Relaxed point defects in Cs2PdBr4 (P4/mmm)

Each is one defect in a periodic cell, named by the atoms that it adds and removes. Nearby atoms may have rearranged, and its site needn't be the most stable one. Unless it was free, the lattice is the bulk crystal's, which may come from another functional.

One interstitial H atom (Br32Cs16HPd8, charge +1), relaxed in r2SCAN+rVV10:
57
Lattice="7.6936 7.6936 -9.6288 7.6936 -7.6936 -9.6288 -7.6936 7.6936 -9.6288" pbc="T T T"
Br 5.971 5.979 -24.034
Cs 7.712 3.861 -21.634
Cs 3.864 7.734 -21.633
Br 1.737 1.737 -19.883
Br 9.473 1.702 -19.268
Br 1.694 9.485 -19.266
Br 6.006 1.669 -19.233
Br 1.675 6.016 -19.242
Br 5.979 5.987 -19.223
Cs 3.795 0.01 -16.925
Cs 0.025 3.8 -16.923
Cs 7.771 3.851 -16.87
Cs 3.846 7.781 -16.867
Cs 11.545 0.042 -16.795
Cs 0.03 11.553 -16.794
Br 5.876 -1.669 -14.587
Br -1.665 5.869 -14.588
Pd 7.65 0.039 -14.481
Br 1.762 1.762 -14.519
Br 5.918 1.786 -14.523
Br 1.787 5.923 -14.518
Br 6.005 6.012 -14.52
Pd 0.036 7.65 -14.482
Br 1.76 -1.717 -14.434
Br 9.384 -1.712 -14.398
Pd 0.019 0.023 -14.45
Br -1.713 1.771 -14.444
Br 9.403 1.759 -14.397
Br -1.721 9.38 -14.406
Br 1.748 9.412 -14.399
Cs 7.352 -3.461 -12
Cs 3.834 0.08 -12.033
Cs 0.084 3.832 -12.034
Cs 7.584 3.813 -12.035
Cs -3.457 7.342 -11.996
Cs 3.812 7.604 -12.038
Pd 7.69 7.695 -9.836
Br 5.966 -5.947 -9.744
Br -5.958 5.965 -9.748
Br 1.77 -1.706 -9.608
Pd 0.027 0.032 -9.587
Pd 7.632 0.072 -9.555
Br -1.702 1.783 -9.598
Br 1.771 1.771 -9.563
Br 5.983 5.992 -9.56
Pd 0.069 7.632 -9.555
Br 5.856 -1.633 -9.452
Br 5.896 1.814 -9.542
Br 1.816 5.9 -9.548
Br -1.63 5.85 -9.45
Cs 3.779 0.05 -7.119
Cs 0.067 3.785 -7.116
Br -1.706 1.762 -4.655
Br 1.754 -1.714 -4.649
Pd 0.014 0.014 -4.549
Br 1.743 1.741 -4.063
H 1.712 1.71 -2.343

One interstitial H atom (Br32Cs16HPd8, charge -1), loosely relaxed in r2SCAN+rVV10:
57
Lattice="7.6936 7.6936 -9.6288 7.6936 -7.6936 -9.6288 -7.6936 7.6936 -9.6288" pbc="T T T"
Br 5.951 5.948 -24.132
Cs 7.695 3.839 -21.676
Cs 3.866 7.692 -21.681
Br 5.936 1.764 -19.271
Br 9.453 1.764 -19.276
Br 5.952 5.947 -19.258
Br 9.437 5.948 -19.259
Br 1.748 5.958 -19.269
Br 1.754 9.425 -19.272
Br 1.879 1.868 -19.184
Br 13.47 1.906 -19.234
Pd 0.005 0.005 -19.059
H 0.009 0.003 -17.574
Cs 3.874 -0.013 -16.893
Cs 11.518 0.021 -16.892
Cs -0.019 3.847 -16.895
Cs 7.695 3.818 -16.859
Cs 0.021 11.544 -16.899
Cs 3.844 7.691 -16.849
Br 1.746 -1.745 -14.494
Pd 0.001 0.001 -14.537
Br -1.744 1.748 -14.491
Br 1.743 1.748 -14.502
Br -1.743 9.439 -14.45
Br 5.955 -1.748 -14.415
Br 9.435 -1.746 -14.42
Pd 7.694 0.003 -14.416
Br 5.952 1.751 -14.416
Br 9.434 1.753 -14.413
Br 5.95 5.949 -14.436
Br -1.749 5.956 -14.442
Br 1.745 5.951 -14.447
Pd 0 7.695 -14.445
Br 1.75 9.434 -14.444
Cs 3.829 0.002 -12.052
Cs 7.693 -3.886 -11.978
Cs 0.001 3.857 -12.045
Cs 7.695 3.891 -11.973
Cs -3.859 7.7 -11.984
Cs 3.861 7.693 -11.984
Br 5.941 -1.73 -9.644
Pd 0 -0.001 -9.632
Pd 7.694 0.001 -9.649
Br -1.743 1.744 -9.629
Br 1.742 1.746 -9.629
Br 5.945 1.738 -9.639
Br -5.772 5.796 -9.606
Br 5.823 5.836 -9.554
Br -1.758 5.934 -9.648
Br 1.761 5.934 -9.641
Pd 0.001 7.695 -9.65
Cs 3.85 0.002 -7.22
Cs -0.001 3.878 -7.232
Br 1.744 -1.742 -4.808
Pd 0 0.001 -4.81
Br -1.744 1.745 -4.809
Br 1.742 1.746 -4.809
